Relaxed point defects in Nb3N (Pnma)

Each is one defect in a periodic cell, named by the atoms that it adds and removes. Nearby atoms may have rearranged, and its site needn't be the most stable one. Unless it was free, the lattice is the bulk crystal's, which may come from another functional.

One interstitial Cl atom (ClN16Nb48), relaxed in r2SCAN with the lattice free:
65
Lattice="0.023 0 10.9403 5.5605 8.043 -5.4582 -0.046 16.086 -21.8805" pbc="T T T"
Nb 3.671 19.498 -22.769
Nb 5.145 22.085 -22.618
Nb 4.64 20.676 -20.025
Nb 3.162 18.071 -19.856
N 2.828 20.102 -19.163
Nb 1.01 16.524 -18.256
Nb 3.729 16.642 -17.277
Nb 3.729 19.5 -17.277
Nb 5.171 22.093 -17.127
N -0.008 16.059 -16.419
Nb 1.866 15.47 -15.559
Nb 4.647 15.473 -14.539
Nb 4.647 20.669 -14.539
Nb 3.177 18.071 -14.416
N 2.782 16.065 -13.692
N 2.782 20.077 -13.692
Nb 2.373 14.057 -12.969
Nb 0.894 11.469 -12.821
Nb 0.918 16.645 -12.833
Nb 3.689 11.489 -11.809
Nb 3.694 16.644 -11.828
Nb 5.168 14.057 -11.678
N 0.002 16.059 -10.957
N 0.015 12.05 -10.936
Nb 0.413 10.028 -10.239
Nb 1.877 12.641 -10.095
Nb 1.874 15.469 -10.099
Nb 4.665 12.63 -9.079
Nb 4.663 15.466 -9.085
Nb 3.181 10.028 -8.952
N 2.802 12.029 -8.231
N 2.851 16.04 -8.223
Nb 2.43 14.025 -7.493
Nb 0.933 8.604 -7.367
Nb 0.933 11.452 -7.367
Nb 3.717 8.592 -6.357
Nb 3.717 11.464 -6.357
Nb 5.194 14.049 -6.187
N -0.003 8.025 -5.508
N -0.003 12.031 -5.508
Nb 0.309 10.028 -4.783
Nb 1.847 7.429 -4.645
Nb 1.847 12.627 -4.645
Nb 4.631 7.408 -3.635
Nb 2.879 10.028 -3.611
Nb 4.631 12.648 -3.635
N 2.765 8.005 -2.773
N 2.765 12.051 -2.773
Cl 4.98 10.028 -2.522
Nb 2.396 5.999 -2.029
Nb 0.941 3.411 -1.893
Nb 0.917 8.587 -1.881
Nb 3.712 8.567 -0.869
N 0.025 3.997 -0.016
N 0.038 8.006 0.004
Nb 0.461 1.985 0.683
Nb 1.897 4.587 0.841
Nb 1.9 7.415 0.845
Nb 4.688 7.426 1.861
N 2.825 8.027 2.709
Nb 2.453 6.031 3.447
Nb 1.056 3.532 3.624
N 0.038 3.997 5.461
Nb 0.423 1.985 6.2
Nb 1.912 4.586 6.321
